Relaxed structures from a DFT study of interstitial Pt at the intrinsic stacking fault on (111) in Si (Fd-3m)

They can include metastable forms, forms that only their symmetry keeps from distorting, and reference structures, such as a clean host or a free molecule. Many lattices were held, and may come from another functional. Learned potentials proposed many of the starting structures, and made any amorphous part.

A periodic cell with the fault and a point defect at one site (1 Pt and 192 Si atoms), relaxed in r2SCAN:
193
Lattice="11.54 -6.6626 0 0 13.3252 0 0 0 25.1684" pbc="T T T"
Si 5.769 -3.331 2.331
Si 9.617 -3.331 2.331
Si 0.002 0.001 2.327
Si 3.846 0.001 2.334
Si 7.69 0.001 2.327
Si 1.924 3.33 2.334
Si 5.769 3.331 2.334
Si 9.616 3.331 2.331
Si 0 6.662 2.331
Si 3.846 6.659 2.327
Si 7.693 6.662 2.331
Si 1.924 9.994 2.331
Si 7.693 -4.442 3.111
Si 1.923 -1.11 3.116
Si 5.77 -1.11 3.116
Si 9.613 -1.108 3.109
Si 0 2.22 3.116
Si 3.846 2.221 3.12
Si 7.692 2.22 3.116
Si 1.924 5.552 3.116
Si 5.769 5.552 3.116
Si 9.62 5.554 3.109
Si 0 8.883 3.111
Si 3.846 8.879 3.109
Si 7.693 -4.442 5.463
Si 1.923 -1.11 5.471
Si 5.769 -1.109 5.471
Si 9.609 -1.106 5.461
Si 0 2.221 5.471
Si 3.846 2.221 5.475
Si 7.692 2.221 5.471
Si 1.924 5.551 5.471
Si 5.769 5.552 5.471
Si 9.624 5.556 5.461
Si 0 8.883 5.463
Si 3.847 8.875 5.461
Si 11.531 -2.216 6.238
Si 7.702 4.447 6.238
Si 3.846 11.094 6.238
Si 9.615 -5.55 6.25
Si 7.692 -2.223 6.251
Si 1.924 1.111 6.262
Si 5.769 1.111 6.262
Si 9.618 1.113 6.251
Si 3.847 4.44 6.262
Si 1.921 7.773 6.251
Si 5.773 7.773 6.251
Si 0.001 11.102 6.251
Si 9.611 -5.547 8.604
Si 7.691 -2.228 8.604
Si 11.521 -2.21 8.585
Si 1.928 1.113 8.618
Si 5.764 1.113 8.618
Si 9.621 1.115 8.604
Si 3.846 4.436 8.618
Si 7.711 4.452 8.585
Si 1.916 7.775 8.604
Si 5.776 7.775 8.604
Si 0.001 11.097 8.604
Si 3.846 11.083 8.585
Si 9.616 -3.329 9.4
Si 3.846 -0.033 9.382
Si 7.697 -0.002 9.371
Si 11.538 -0.001 9.4
Si 1.894 3.348 9.382
Si 5.799 3.348 9.381
Si 9.617 3.333 9.4
Si 3.847 6.667 9.371
Si 7.695 6.662 9.4
Si 11.536 6.66 9.37
Si 1.925 9.992 9.4
Si 5.768 9.993 9.4
Si 3.848 -0.14 11.734
Si 7.747 -0.028 11.731
Si 1.802 3.403 11.734
Si 5.892 3.402 11.732
Si 11.489 6.634 11.731
Si 3.849 6.724 11.731
Si 5.775 -3.333 11.774
Si 9.608 -3.335 11.775
Si 9.624 3.329 11.774
Si 0.001 6.669 11.774
Si 7.695 6.671 11.774
Si 1.916 9.988 11.775
Pt 3.848 2.223 12.17
Si 9.61 -5.549 12.565
Si 7.693 -2.226 12.565
Si 11.486 -2.192 12.608
Si 1.803 1.041 12.606
Si 5.892 1.04 12.606
Si 9.626 1.115 12.565
Si 11.539 4.435 12.565
Si 7.744 4.472 12.608
Si 3.845 4.584 12.606
Si 1.918 7.776 12.565
Si 5.778 7.779 12.565
Si 3.844 11.045 12.608
Si 7.695 -2.22 14.94
Si 9.617 1.109 14.939
Si 11.538 4.443 14.939
Si 1.925 7.775 14.94
Si 5.768 7.775 14.94
Si 9.616 7.771 14.939
Si 11.536 -2.218 14.968
Si 1.894 1.094 14.958
Si 5.799 1.094 14.958
Si 7.697 4.445 14.969
Si 3.846 4.476 14.958
Si 3.846 11.1 14.968
Si 5.777 -3.333 15.735
Si 9.611 -3.336 15.735
Si 3.847 0.007 15.721
Si 1.928 3.329 15.721
Si 5.765 3.329 15.721
Si 9.622 3.327 15.735
Si 0.001 6.67 15.735
Si 7.691 6.67 15.735
Si 1.917 9.993 15.735
Si 7.712 -0.01 15.754
Si 3.846 6.684 15.754
Si 11.521 6.652 15.754
Si 5.772 -3.331 18.089
Si 9.614 -3.334 18.088
Si 3.846 0.002 18.077
Si 7.702 -0.005 18.101
Si 1.924 3.331 18.077
Si 5.768 3.331 18.077
Si 9.618 3.329 18.088
Si 0.001 6.665 18.089
Si 3.846 6.674 18.101
Si 7.692 6.665 18.089
Si 11.531 6.658 18.101
Si 1.92 9.994 18.088
Si 7.693 -4.442 18.876
Si 1.924 -1.109 18.868
Si 5.769 -1.109 18.868
Si 9.623 -1.114 18.878
Si 0.001 2.222 18.868
Si 3.846 2.222 18.864
Si 7.692 2.222 18.868
Si 9.61 5.549 18.878
Si 1.923 5.552 18.868
Si 5.769 5.552 18.868
Si 0 8.884 18.876
Si 3.846 8.892 18.878
Si 7.693 -4.442 21.228
Si 1.924 -1.11 21.223
Si 5.769 -1.11 21.223
Si 9.62 -1.112 21.23
Si 0 2.222 21.223
Si 3.846 2.221 21.219
Si 7.692 2.222 21.223
Si 1.923 5.552 21.223
Si 5.769 5.552 21.223
Si 9.612 5.55 21.23
Si -0.001 8.884 21.228
Si 3.846 8.888 21.23
Si 9.617 -5.552 22.008
Si 3.846 -2.217 22.012
Si 7.693 -2.22 22.008
Si 1.924 1.111 22.005
Si 5.769 1.111 22.005
Si 9.616 1.11 22.008
Si 0.002 4.44 22.012
Si 3.846 4.441 22.006
Si 7.69 4.44 22.012
Si 1.923 7.773 22.008
Si 5.769 7.773 22.008
Si 0 11.105 22.008
Si 9.617 -5.552 24.362
Si 3.846 -2.219 24.364
Si 7.693 -2.221 24.362
Si 1.924 1.111 24.36
Si 5.768 1.111 24.36
Si 9.616 1.11 24.362
Si 0.001 4.441 24.364
Si 3.846 4.44 24.36
Si 7.691 4.441 24.364
Si 1.923 7.773 24.362
Si 5.769 7.773 24.362
Si 0 11.105 24.362
Si 5.769 -3.331 25.145
Si 9.617 -3.331 25.145
Si 0.001 0.001 25.143
Si 3.846 0.002 25.147
Si 7.691 0.001 25.143
Si 1.924 3.331 25.147
Si 5.768 3.331 25.147
Si 9.616 3.331 25.145
Si 0 6.662 25.146
Si 3.846 6.661 25.143
Si 7.693 6.662 25.145
Si 1.923 9.994 25.145

A periodic cell with the fault and a point defect at one site (1 Pt and 192 Si atoms), relaxed in r2SCAN:
193
Lattice="11.54 -6.6626 0 0 13.3252 0 0 0 25.1684" pbc="T T T"
Si 5.763 -3.326 2.319
Si 9.616 -3.329 2.328
Si 0.001 -0.001 2.328
Si 3.845 0.001 2.329
Si 7.692 0 2.33
Si 1.932 3.337 2.317
Si 5.775 3.333 2.325
Si 9.617 3.323 2.319
Si 0 6.661 2.329
Si 3.851 6.667 2.324
Si 7.691 6.662 2.327
Si 1.923 9.993 2.33
Si 7.683 -4.436 3.095
Si 5.768 -1.109 3.111
Si 9.614 -1.11 3.115
Si 0.01 2.227 3.095
Si 3.853 2.225 3.103
Si 7.695 2.22 3.114
Si 9.616 5.541 3.095
Si 1.929 5.556 3.103
Si 5.769 5.552 3.114
Si 0 8.881 3.111
Si 3.847 8.885 3.114
Si 1.923 12.213 3.115
Si 7.677 -4.431 5.443
Si 0.035 2.241 5.443
Si 9.618 5.534 5.443
Si 5.766 -1.108 5.465
Si 9.612 -1.109 5.469
Si 3.858 2.226 5.454
Si 7.695 2.221 5.469
Si 5.766 5.55 5.469
Si 1.933 5.56 5.454
Si 0 8.879 5.465
Si 3.848 8.885 5.469
Si 1.922 12.21 5.469
Si 9.632 -5.543 6.12
Si 1.944 1.112 6.233
Si 0.012 4.46 6.233
Si 3.847 -2.221 6.256
Si 7.685 -2.219 6.254
Si 5.772 1.112 6.252
Si 9.617 1.11 6.256
Si 3.843 4.44 6.256
Si 7.689 4.443 6.252
Si 11.538 4.434 6.254
Si 1.925 7.774 6.252
Si 5.769 7.769 6.252
Si 9.521 7.717 8.409
Si 7.641 -2.217 8.611
Si 1.951 1.105 8.579
Si 5.764 1.106 8.606
Si 9.606 1.097 8.611
Si 3.821 4.427 8.613
Si 7.663 4.421 8.608
Si 11.518 4.394 8.611
Si 0.01 4.468 8.579
Si 1.917 7.769 8.606
Si 5.738 7.756 8.608
Si 3.83 11.101 8.611
Si 9.603 -3.246 9.313
Si 0.066 13.271 9.311
Si 3.853 -0.005 9.402
Si 7.677 -0.001 9.401
Si 1.895 3.315 9.402
Si 5.744 3.317 9.4
Si 9.585 3.315 9.404
Si 3.822 6.647 9.4
Si 7.656 6.64 9.379
Si -0.001 6.67 9.402
Si 1.915 9.98 9.402
Si 5.74 9.974 9.404
Pt 10.251 -5.186 10.594
Si 9.602 -3.24 11.849
Si 3.852 -0.006 11.777
Si 7.677 0 11.773
Si 11.538 0.007 11.777
Si 1.893 3.313 11.778
Si 5.741 3.314 11.774
Si 9.585 3.316 11.774
Si 3.818 6.645 11.774
Si 7.649 6.636 11.798
Si 1.916 9.979 11.773
Si 5.741 9.973 11.774
Si 0.071 13.266 11.849
Si 7.644 -2.216 12.568
Si 1.949 1.102 12.604
Si 5.764 1.104 12.572
Si 9.606 1.097 12.57
Si 3.82 4.426 12.566
Si 7.658 4.418 12.571
Si 11.52 4.396 12.567
Si 0.006 4.467 12.604
Si 1.916 7.77 12.573
Si 5.733 7.754 12.571
Si 3.83 11.1 12.57
Si 9.509 7.71 12.774
Si 3.846 -2.219 14.943
Si 7.687 -2.22 14.943
Si 5.775 1.113 14.945
Si 9.619 1.108 14.943
Si 3.848 4.441 14.94
Si 7.695 4.442 14.943
Si 11.539 4.434 14.943
Si 1.929 7.775 14.945
Si 5.772 7.773 14.943
Si 1.944 1.116 14.969
Si 0.015 4.455 14.969
Si 9.645 -5.537 15.076
Si 3.86 -0.001 15.744
Si 7.696 0 15.734
Si 5.772 3.335 15.733
Si 9.616 3.328 15.734
Si 0.006 6.674 15.744
Si 3.851 6.661 15.733
Si 1.925 9.995 15.734
Si 5.768 9.993 15.735
Si 9.622 -3.296 15.761
Si 0.034 -0.014 15.761
Si 1.933 3.336 15.751
Si 7.69 6.66 15.75
Si 5.771 -3.332 18.088
Si 9.619 -3.316 18.107
Si 0.015 -0.006 18.107
Si 3.855 -0.002 18.095
Si 7.696 0.001 18.088
Si 1.929 3.334 18.099
Si 5.771 3.332 18.087
Si 9.617 3.331 18.087
Si 0.003 6.67 18.095
Si 3.849 6.662 18.086
Si 7.691 6.661 18.1
Si 1.927 9.995 18.088
Si 7.695 -4.439 18.872
Si 1.936 -1.115 18.883
Si 5.777 -1.112 18.874
Si 9.62 -1.099 18.883
Si 0.004 2.222 18.874
Si 3.852 2.22 18.875
Si 7.694 2.222 18.87
Si 1.926 5.556 18.875
Si 5.769 5.551 18.875
Si 9.621 5.551 18.872
Si 0.003 8.889 18.874
Si 3.849 8.883 18.87
Si 7.696 -4.44 21.225
Si 1.93 -1.111 21.232
Si 5.774 -1.111 21.227
Si 9.619 -1.105 21.232
Si 0.003 2.222 21.226
Si 3.851 2.222 21.227
Si 7.695 2.222 21.224
Si 1.926 5.555 21.227
Si 5.772 5.553 21.227
Si 9.62 5.553 21.225
Si 0.002 8.887 21.227
Si 3.848 8.884 21.224
Si 9.619 -5.551 22.008
Si 3.851 -2.221 22.009
Si 7.697 -2.219 22.01
Si 1.927 1.111 22.008
Si 5.773 1.111 22.009
Si 9.619 1.114 22.009
Si 0.003 4.444 22.008
Si 3.85 4.443 22.008
Si 7.696 4.443 22.006
Si 1.925 7.775 22.01
Si 5.772 7.775 22.006
Si 0.004 11.107 22.01
Si 9.618 -5.551 24.362
Si 3.847 -2.22 24.36
Si 7.695 -2.219 24.362
Si 1.926 1.112 24.36
Si 5.772 1.111 24.362
Si 9.618 1.11 24.36
Si 0.002 4.443 24.36
Si 3.852 4.445 24.359
Si 7.696 4.443 24.358
Si 1.925 7.775 24.362
Si 5.772 7.775 24.358
Si 0.002 11.105 24.362
Si 5.769 -3.328 25.138
Si 9.619 -3.329 25.143
Si 0.003 0.001 25.143
Si 3.848 0.001 25.144
Si 7.695 0.001 25.145
Si 1.929 3.335 25.137
Si 5.775 3.333 25.141
Si 9.619 3.329 25.138
Si 0.001 6.663 25.144
Si 3.851 6.666 25.141
Si 7.694 6.663 25.142
Si 1.925 9.995 25.145

A periodic cell with the fault and a point defect at one site (1 Pt and 192 Si atoms), relaxed in r2SCAN:
193
Lattice="11.54 -6.6626 0 0 13.3252 0 0 0 25.1684" pbc="T T T"
Si 11.539 -6.663 2.332
Si 5.766 -3.33 2.33
Si 9.614 -3.333 2.33
Si 3.845 -0.001 2.334
Si 7.692 -0.002 2.33
Si 11.539 -0.004 2.331
Si 1.921 3.331 2.335
Si 5.768 3.33 2.332
Si 9.615 3.33 2.332
Si 3.844 6.663 2.331
Si 7.691 6.662 2.332
Si 1.92 9.993 2.33
Si 11.538 -4.442 3.115
Si 5.769 -1.11 3.116
Si 9.615 -1.114 3.113
Si 3.846 2.221 3.114
Si 7.691 2.218 3.112
Si 11.538 2.215 3.109
Si 1.923 5.552 3.116
Si 5.767 5.552 3.112
Si 9.615 5.551 3.114
Si 3.843 8.884 3.113
Si 7.687 8.885 3.108
Si 1.922 12.213 3.115
Si 11.537 -4.441 5.468
Si 5.769 -1.109 5.47
Si 9.615 -1.116 5.466
Si 3.849 2.223 5.465
Si 7.691 2.217 5.465
Si 11.538 2.209 5.457
Si 1.924 5.551 5.47
Si 5.766 5.553 5.464
Si 9.614 5.551 5.466
Si 3.84 8.885 5.465
Si 7.682 8.888 5.457
Si 1.922 12.212 5.468
Si 9.602 -5.545 6.234
Si 1.926 1.112 6.241
Si 9.614 1.103 6.245
Si 7.689 4.44 6.24
Si 11.538 4.426 6.233
Si 5.762 7.775 6.245
Si 3.847 -2.22 6.253
Si 7.691 -2.221 6.252
Si 5.769 1.111 6.254
Si 0 4.442 6.253
Si 3.847 4.441 6.254
Si 1.921 7.772 6.253
Si 3.85 -2.22 8.606
Si 7.692 -2.221 8.606
Si 1.928 1.114 8.591
Si 5.767 1.112 8.607
Si 9.611 1.099 8.596
Si 0.001 4.445 8.606
Si 3.846 4.439 8.607
Si 7.684 4.437 8.588
Si 11.536 4.408 8.579
Si 1.921 7.774 8.606
Si 5.757 7.775 8.595
Si 9.584 7.787 8.579
Si 11.513 6.648 9.265
Si 5.771 -3.333 9.397
Si 9.619 -3.324 9.397
Si 3.846 0 9.397
Si 7.689 -0.002 9.396
Si 11.539 0.003 9.397
Si 1.922 3.331 9.398
Si 5.77 3.332 9.4
Si 9.602 3.318 9.37
Si 3.842 6.661 9.396
Si 7.673 6.657 9.37
Si 1.931 9.993 9.398
Si 0.109 0.062 11.568
Si 9.612 3.307 11.736
Si 7.669 6.671 11.736
Si 5.787 -3.327 11.77
Si 9.637 -3.284 11.773
Si 3.885 0.02 11.769
Si 7.702 0.004 11.768
Si 5.797 3.348 11.775
Si 1.959 3.355 11.769
Si 0.012 6.676 11.771
Si 3.853 6.669 11.768
Si 1.974 9.989 11.773
Si 9.544 -5.491 12.49
Si 1.969 1.137 12.542
Si 0.017 11.013 12.489
Si 3.877 -2.199 12.566
Si 7.702 -2.206 12.567
Si 5.799 1.128 12.566
Si 9.62 1.104 12.563
Si 0.033 4.457 12.566
Si 3.876 4.459 12.566
Si 7.725 4.46 12.561
Si 1.94 7.773 12.567
Si 5.765 7.78 12.563
Pt 10.898 6.294 13.746
Si 3.877 -2.2 14.936
Si 7.702 -2.206 14.938
Si 5.796 1.127 14.94
Si 9.618 1.103 14.938
Si 0.033 4.459 14.936
Si 3.874 4.456 14.94
Si 7.722 4.459 14.938
Si 1.94 7.774 14.938
Si 5.764 7.778 14.938
Si 9.549 -5.496 15.028
Si 1.962 1.134 14.961
Si 0.015 11.02 15.028
Si 5.787 -3.328 15.728
Si 9.64 -3.282 15.729
Si 3.88 0.018 15.732
Si 7.7 0.004 15.733
Si 5.796 3.347 15.727
Si 1.955 3.352 15.732
Si 0.011 6.676 15.729
Si 3.853 6.667 15.733
Si 1.977 9.99 15.729
Si 9.608 3.306 15.761
Si 7.666 6.668 15.761
Si 0.097 0.056 15.929
Si 5.77 -3.331 18.083
Si 9.62 -3.323 18.086
Si 3.849 0.004 18.087
Si 7.692 0 18.088
Si 1.928 3.331 18.088
Si 5.775 3.334 18.084
Si 9.605 3.314 18.106
Si 0.001 6.663 18.084
Si 3.846 6.662 18.088
Si 7.673 6.662 18.107
Si 1.932 9.993 18.085
Si 11.525 6.655 18.217
Si 7.695 -4.436 18.87
Si 1.939 -1.12 18.896
Si 5.769 -1.111 18.871
Si 9.616 -1.105 18.875
Si 0 2.241 18.897
Si 3.852 2.224 18.871
Si 7.684 2.214 18.886
Si 5.759 5.548 18.886
Si 9.583 5.533 18.896
Si 1.922 5.553 18.871
Si 0.005 8.883 18.87
Si 3.85 8.881 18.874
Si 7.695 -4.439 21.225
Si 1.935 -1.115 21.244
Si 5.771 -1.111 21.226
Si 9.617 -1.107 21.229
Si 0.002 2.234 21.245
Si 3.849 2.222 21.226
Si 7.688 2.218 21.237
Si 5.764 5.549 21.237
Si 9.608 5.547 21.244
Si 1.923 5.553 21.227
Si 0.003 8.884 21.225
Si 3.849 8.883 21.228
Si 9.616 -5.55 22.012
Si 3.855 -2.225 22.02
Si 7.694 -2.219 22.01
Si 1.926 1.112 22.013
Si 5.767 1.108 22.015
Si 9.618 1.113 22.011
Si 3.842 4.441 22.016
Si 7.686 4.438 22.022
Si 0 4.451 22.021
Si 1.925 7.773 22.01
Si 5.772 7.773 22.011
Si 0.002 11.104 22.012
Si 3.849 -2.223 24.37
Si 7.692 -2.221 24.363
Si 1.924 1.111 24.366
Si 5.767 1.108 24.367
Si 9.617 1.111 24.365
Si -0.001 4.445 24.37
Si 3.843 4.441 24.368
Si 7.689 4.439 24.371
Si 11.539 4.441 24.364
Si 1.922 7.773 24.363
Si 5.77 7.773 24.364
Si 9.615 7.773 24.365
Si 5.77 -3.332 25.148
Si 9.615 -3.332 25.146
Si -0.001 0 25.146
Si 7.693 -0.001 25.146
Si 5.766 3.329 25.149
Si 9.615 3.331 25.148
Si 0 6.664 25.149
Si 3.845 6.663 25.146
Si 7.692 6.662 25.148
Si 1.922 9.994 25.146
Si 3.845 -0.001 25.151
Si 1.921 3.331 25.151

A periodic cell with the fault and a point defect at one site (1 Pt and 192 Si atoms), relaxed in r2SCAN:
193
Lattice="11.54 -6.6626 0 0 13.3252 0 0 0 25.1684" pbc="T T T"
Pt 2.868 1.656 1.163
Si 5.782 -3.33 2.335
Si 9.597 -3.329 2.344
Si 0.042 0.024 2.321
Si 7.735 0.024 2.325
Si 9.633 3.349 2.335
Si 0.007 6.672 2.335
Si 3.888 6.686 2.325
Si 7.717 6.667 2.335
Si 1.916 9.975 2.344
Si 3.908 -0.11 2.413
Si 5.799 3.347 2.36
Si 1.859 3.438 2.413
Si 11.516 -4.419 3.145
Si 5.856 -1.12 3.136
Si 9.634 -1.109 3.124
Si 7.72 2.238 3.127
Si 11.534 2.22 3.128
Si 1.958 5.631 3.136
Si 5.799 5.566 3.127
Si 9.651 5.571 3.113
Si 3.857 8.897 3.124
Si 7.69 8.878 3.128
Si 1.931 12.182 3.145
Si 3.916 2.26 3.241
Si 11.521 -4.441 5.495
Si 5.785 -1.112 5.489
Si 9.617 -1.111 5.481
Si 7.692 2.223 5.482
Si 11.533 2.218 5.484
Si 5.772 5.55 5.482
Si 1.929 5.565 5.489
Si 9.622 5.555 5.473
Si 3.846 8.884 5.481
Si 7.688 8.879 5.484
Si 1.915 12.198 5.494
Si 3.825 2.208 5.551
Si 3.853 -2.221 6.263
Si 7.7 -2.228 6.274
Si 1.894 1.093 6.278
Si 5.774 1.107 6.278
Si 9.612 1.108 6.268
Si 0.003 4.447 6.264
Si 3.846 4.447 6.278
Si 7.699 4.444 6.262
Si 11.531 4.435 6.275
Si 1.921 7.782 6.274
Si 5.766 7.77 6.268
Si 9.607 7.768 6.275
Si 3.85 -2.22 8.617
Si 7.698 -2.224 8.625
Si 1.917 1.106 8.628
Si 5.777 1.109 8.627
Si 9.616 1.109 8.62
Si 0.003 4.444 8.617
Si 3.849 4.448 8.627
Si 7.697 4.443 8.616
Si 11.537 4.439 8.625
Si 1.924 7.778 8.624
Si 5.769 7.773 8.62
Si 9.612 7.771 8.625
Si 5.772 -3.332 9.407
Si 9.621 -3.332 9.409
Si 3.848 0 9.406
Si 7.697 -0.003 9.413
Si 1.924 3.332 9.406
Si 5.774 3.333 9.406
Si 9.615 3.329 9.41
Si 0.001 6.664 9.407
Si 3.846 6.667 9.412
Si 7.69 6.662 9.41
Si 11.535 6.659 9.413
Si 1.925 9.998 9.408
Si 5.771 -3.332 11.777
Si 9.619 -3.331 11.778
Si 3.846 0 11.776
Si 7.695 -0.001 11.781
Si 1.923 3.331 11.776
Si 5.772 3.332 11.777
Si 9.616 3.33 11.779
Si 0 6.663 11.777
Si 3.847 6.664 11.781
Si 7.692 6.662 11.779
Si 11.538 6.661 11.781
Si 1.925 9.995 11.778
Si 9.615 -5.552 12.568
Si 3.848 -2.22 12.568
Si 7.694 -2.222 12.568
Si 1.923 1.11 12.569
Si 5.77 1.11 12.566
Si 9.617 1.11 12.57
Si 0.001 4.442 12.568
Si 3.847 4.441 12.566
Si 7.694 4.442 12.568
Si 1.923 7.774 12.568
Si 5.769 7.773 12.571
Si 0 11.103 12.568
Si 9.616 -5.552 14.937
Si 3.847 -2.221 14.938
Si 7.692 -2.221 14.937
Si 1.923 1.11 14.939
Si 5.769 1.111 14.936
Si 9.616 1.11 14.94
Si 0 4.442 14.938
Si 3.847 4.44 14.936
Si 7.695 4.443 14.937
Si 1.923 7.771 14.937
Si 5.769 7.772 14.94
Si 0.001 11.103 14.937
Si 5.77 -3.332 15.726
Si 9.615 -3.33 15.721
Si 3.847 0 15.725
Si 7.691 0 15.724
Si 1.923 3.331 15.725
Si 5.772 3.332 15.72
Si 9.618 3.332 15.724
Si 0 6.662 15.726
Si 3.845 6.66 15.724
Si 7.695 6.663 15.724
Si 11.539 6.662 15.725
Si 1.924 9.992 15.721
Si 9.613 -3.329 18.071
Si 3.846 -0.001 18.078
Si 7.688 0 18.076
Si 11.538 0 18.077
Si 1.922 3.331 18.078
Si 5.775 3.334 18.07
Si 9.619 3.332 18.075
Si 3.844 6.658 18.075
Si 7.695 6.664 18.075
Si 11.536 6.66 18.077
Si 1.924 9.989 18.071
Si 5.769 9.992 18.078
Si 7.694 -4.441 18.859
Si 11.533 -4.441 18.851
Si 5.767 -1.113 18.863
Si 9.612 -1.108 18.855
Si 3.853 2.224 18.851
Si 7.697 2.222 18.854
Si 1.92 5.551 18.863
Si 5.773 5.554 18.854
Si 9.614 5.55 18.864
Si 0.001 8.883 18.859
Si 3.846 8.878 18.855
Si 1.921 12.208 18.851
Si 7.697 -4.44 21.213
Si 11.535 -4.438 21.203
Si 5.767 -1.116 21.218
Si 9.61 -1.104 21.208
Si 3.876 2.237 21.202
Si 7.703 2.225 21.206
Si 9.611 5.549 21.22
Si 1.917 5.552 21.218
Si 5.778 5.558 21.206
Si 0.004 8.886 21.213
Si 3.849 8.874 21.207
Si 1.924 12.208 21.203
Si 1.946 1.123 21.927
Si 7.693 -2.22 22.001
Si 11.525 -2.22 21.993
Si 5.788 1.109 21.988
Si 9.622 1.115 21.998
Si 7.688 4.438 22.009
Si 11.538 4.443 22
Si 3.855 4.458 21.988
Si 1.924 7.772 22.001
Si 5.776 7.775 21.998
Si 9.617 7.771 22
Si 3.841 11.091 21.993
Si 1.852 1.07 24.236
Si 11.456 -2.213 24.347
Si 5.794 1.089 24.337
Si 3.84 4.472 24.337
Si 3.812 11.028 24.347
Si 7.675 -2.223 24.358
Si 9.62 1.115 24.354
Si 7.659 4.422 24.368
Si 11.511 4.426 24.355
Si 1.912 7.758 24.358
Si 5.776 7.773 24.354
Si 9.589 7.756 24.355
Si 3.911 -0.104 25.07
Si 7.712 -0.003 25.137
Si 11.528 -0.002 25.146
Si 9.593 3.326 25.147
Si 1.865 3.438 25.069
Si 7.677 6.645 25.147
Si 11.51 6.645 25.12
Si 3.853 6.68 25.137
Si 5.762 9.984 25.146
Si 9.576 -3.355 25.157
Si 5.729 3.307 25.16
Si 1.883 9.97 25.157
